Relaxed crystal structures

Mg3(SO4)2(OH)2 (C2/m), relaxed in HSE06:
{"group": "C2/m", "cell": {"a": 13.806, "b": 5.48, "c": 5.164, "beta": 111.86}, "sites": [["Mg", "2a", 0, 0, 0], ["Mg", "4f", 0.25, 0.25, 0.5], ["H", "4i", 0.1002, 0, 0.5065], ["S", "4i", 0.3768, 0, 0.1225], ["O", "4i", 0.1317, 0, 0.3684], ["O", "4i", 0.3034, 0, 0.8253], ["O", "4i", 0.3132, 0, 0.3002], ["O", "8j", 0.0618, 0.2773, 0.8225]]}

MgSO4 (Cmcm), relaxed in HSE06:
{"group": "Cmcm", "cell": {"a": 5.179, "b": 7.935, "c": 6.544}, "sites": [["Mg", "4a", 0, 0, 0], ["S", "4c", 0, 0.3483, 0.25], ["O", "8f", 0, 0.2468, 0.0656], ["O", "8g", 0.2339, 0.4582, 0.25]]}

MgSO4 (I-4), relaxed in HSE06:
{"group": "I-4", "cell": {"a": 5.277, "c": 7.63}, "sites": [["S", "2a", 0, 0, 0], ["Mg", "2c", 0, 0.5, 0.25], ["O", "8g", 0.091, 0.2088, 0.11]]}

MgS2O7 (C2), relaxed in HSE06:
{"group": "C2", "cell": {"a": 6.65, "b": 8.063, "c": 4.62, "beta": 101.53}, "sites": [["Mg", "2b", 0, 0.647, 0.5], ["S", "4c", 0.1965, -0.0064, 0.912], ["O", "2a", 0, 0.0841, 0], ["O", "4c", 0.2534, 0.1109, 0.7079], ["O", "4c", 0.1277, 0.8365, 0.7826], ["O", "4c", 0.3415, 0.9787, 0.1878]]}

MgSO4 (P-43m), relaxed in HSE06:
{"group": "P-43m", "cell": {"a": 3.997}, "sites": [["S", "1a", 0, 0, 0], ["Mg", "1b", 0.5, 0.5, 0.5], ["O", "4e", 0.2116, 0.2116, 0.2116]]}

MgSO4 (Pmn21), relaxed in HSE06:
{"group": "Pmn2_1", "cell": {"a": 5.925, "b": 4.722, "c": 4.644}, "sites": [["Mg", "2a", 0, 0.0755, 0.97], ["S", "2a", 0, 0.6702, 0.3965], ["O", "2a", 0, 0.698, 0.7084], ["O", "2a", 0, 0.3785, 0.3005], ["O", "4b", 0.1978, 0.8244, 0.2726]]}

MgS2O7 (Cm), relaxed in HSE06:
{"group": "Cm", "cell": {"a": 10.13, "b": 5.207, "c": 6.584, "beta": 107.54}, "sites": [["Mg", "2a", 0.921, 0.5, 0.104], ["S", "2a", 0.1195, 0, 0.1835], ["S", "2a", 0.9004, 0, 0.7981], ["O", "2a", 0.0691, 0, 0.9289], ["O", "2a", 0.268, 0, 0.2327], ["O", "2a", 0.8979, 0, 0.5831], ["O", "4b", 0.0661, 0.232, 0.2495], ["O", "4b", 0.8505, 0.2307, 0.8744]]}

MgS2O7 (C2), relaxed in HSE06:
{"group": "C2", "cell": {"a": 7.614, "b": 8.245, "c": 4.987, "beta": 113.37}, "sites": [["Mg", "2a", 0, 0, 0], ["S", "4c", 0.1968, 0.8053, 0.5994], ["O", "2b", 0, 0.7008, 0.5], ["O", "4c", 0.1599, 0.1888, 0.247], ["O", "4c", 0.1756, 0.9363, 0.7767], ["O", "4c", 0.2034, 0.8575, 0.3278]]}

MgS2O7 (Imm2), relaxed in HSE06:
{"group": "Imm2", "cell": {"a": 7.421, "b": 5.2, "c": 8.442}, "sites": [["Mg", "2b", 0, 0.5, 0.805], ["S", "4c", 0.187, 0, -0.0053], ["O", "2a", 0, 0, 0.0951], ["O", "4c", 0.3204, 0, 0.1164], ["O", "8e", 0.1829, 0.2322, 0.9016]]}
